Relaxed structures: Mg4SSe2Te

In Mg4SSe2Te, every Mg atom was replaced by Co or Zn. Each began in the structure of Mg4SSe2Te, and the atoms and the lattice relaxed within its symmetry.

Co4SSe2Te (C222), unstable to distortion according to a learned potential, relaxed in PBEsol (VASP):
{"group": "C222", "cell": {"a": 5.413, "b": 14.516, "c": 10.009}, "sites": [["Co", "4k", 0.25, 0.25, 0.3244], ["Co", "4k", 0.25, 0.25, 0.8948], ["Co", "8l", 0.1958, 0.4476, 0.6006], ["Co", "8l", 0.2487, 0.391, 0.1299], ["S", "2d", 0, 0, 0.5], ["S", "4g", 0, 0.3337, 0], ["Se", "4j", 0, 0.5, 0.2174], ["Se", "8l", 0.063, 0.1548, 0.737], ["Te", "2a", 0, 0, 0], ["Te", "4h", 0, 0.3183, 0.5]]}

Zn4SSe2Te (C222), relaxed in PBEsol (VASP):
{"group": "C222", "cell": {"a": 5.67, "b": 17.051, "c": 11.338}, "sites": [["S", "2d", 0, 0, 0.5], ["S", "4g", 0, 0.3284, 0], ["Se", "4j", 0, 0.5, 0.2474], ["Se", "8l", 0.0017, 0.1663, 0.757], ["Te", "2a", 0, 0, 0], ["Te", "4h", 0, 0.3376, 0.5], ["Zn", "4k", 0.25, 0.25, 0.3622], ["Zn", "4k", 0.25, 0.25, 0.8843], ["Zn", "8l", 0.2256, 0.4092, 0.1232], ["Zn", "8l", 0.2272, 0.076, 0.6287]]}
